Relaxed structures: FrK2I2Br

In FrK2I2Br, a fraction x of the Br atoms was replaced by Cl. Every composition used one cell of 12 atoms with 2 of these sites, and the atoms and the lattice relaxed.

FrK2I2Br (Cm), relaxed in TM (VASP):
{"group": "Cm", "cell": {"a": 26.525, "b": 4.969, "c": 8.599, "beta": 108.89}, "sites": [["Br", "2a", 0.2537, 0, 0.2506], ["Br", "2a", 0.397, 0, 0.0662], ["Fr", "2a", 0.0005, 0.5, 0.4802], ["Fr", "2a", 0.4923, 0.5, 0.0138], ["I", "2a", 0.0922, 0.5, 0.9302], ["I", "2a", 0.1042, 0, 0.4324], ["I", "2a", 0.2492, 0.5, 0.7515], ["I", "2a", 0.4033, 0.5, 0.5681], ["K", "2a", 0.1742, 0, 0.8573], ["K", "2a", 0.1813, 0.5, 0.3307], ["K", "2a", 0.3259, 0, 0.6601], ["K", "2a", 0.3263, 0.5, 0.1588]]}

Fr2K4I4BrCl (Cm), relaxed in PBEsol (our DFT code):
{"group": "Cm", "cell": {"a": 26.157, "b": 4.957, "c": 8.628, "beta": 109.14}, "sites": [["Br", "2a", 0.1019, 0.5, 0.2728], ["Cl", "2a", 0.2478, 0.5, 0.7435], ["Fr", "2a", 0.0079, 0, 0.0277], ["Fr", "2a", 0.4989, 0, 0.4809], ["I", "2a", 0.0964, 0, 0.7605], ["I", "2a", 0.2507, 0, 0.2526], ["I", "2a", 0.396, 0.5, 0.2238], ["I", "2a", 0.4082, 0, 0.747], ["K", "2a", 0.175, 0.5, 0.0036], ["K", "2a", 0.1758, 0, 0.5133], ["K", "2a", 0.3165, 0, 0.9606], ["K", "2a", 0.3247, 0.5, 0.5137]]}

Fr2K4I4BrCl (Cm), relaxed in TM (VASP):
{"group": "Cm", "cell": {"a": 26.367, "b": 4.928, "c": 8.531, "beta": 108.86}, "sites": [["Br", "2a", 0.1056, 0.5, 0.9345], ["Cl", "2a", 0.2469, 0.5, 0.7502], ["Fr", "2a", 0.0089, 0, 0.9822], ["Fr", "2a", 0.4981, 0, 0.5229], ["I", "2a", 0.096, 0, 0.4322], ["I", "2a", 0.2509, 0, 0.2487], ["I", "2a", 0.393, 0.5, 0.5666], ["I", "2a", 0.4084, 0, 0.069], ["K", "2a", 0.1757, 0.5, 0.349], ["K", "2a", 0.1769, 0, 0.8378], ["K", "2a", 0.3153, 0, 0.6729], ["K", "2a", 0.3244, 0.5, 0.1341]]}

FrK2I2Cl (Cm), relaxed in PBEsol (our DFT code):
{"group": "Cm", "cell": {"a": 25.921, "b": 4.921, "c": 8.59, "beta": 109.23}, "sites": [["Cl", "2a", 0.101, 0.5, 0.2737], ["Cl", "2a", 0.2464, 0.5, 0.7383], ["Fr", "2a", 0.0119, 0, 0.0406], ["Fr", "2a", 0.4994, 0, 0.4744], ["I", "2a", 0.0963, 0, 0.7606], ["I", "2a", 0.2512, 0, 0.2542], ["I", "2a", 0.3952, 0.5, 0.2204], ["I", "2a", 0.4114, 0, 0.7523], ["K", "2a", 0.1722, 0, 0.5024], ["K", "2a", 0.1736, 0.5, 0.01], ["K", "2a", 0.3152, 0, 0.9546], ["K", "2a", 0.3262, 0.5, 0.5186]]}

FrK2I2Cl (Cm), relaxed in TM (VASP):
{"group": "Cm", "cell": {"a": 26.088, "b": 4.906, "c": 8.476, "beta": 108.86}, "sites": [["Cl", "2a", 0.1052, 0.5, 0.9338], ["Cl", "2a", 0.2449, 0.5, 0.7514], ["Fr", "2a", 0.0131, 0, 0.9766], ["Fr", "2a", 0.4987, 0, 0.5316], ["I", "2a", 0.0953, 0, 0.4316], ["I", "2a", 0.2515, 0, 0.248], ["I", "2a", 0.3921, 0.5, 0.5683], ["I", "2a", 0.4122, 0, 0.0704], ["K", "2a", 0.1732, 0, 0.8414], ["K", "2a", 0.1737, 0.5, 0.3378], ["K", "2a", 0.3139, 0, 0.6766], ["K", "2a", 0.3261, 0.5, 0.1325]]}
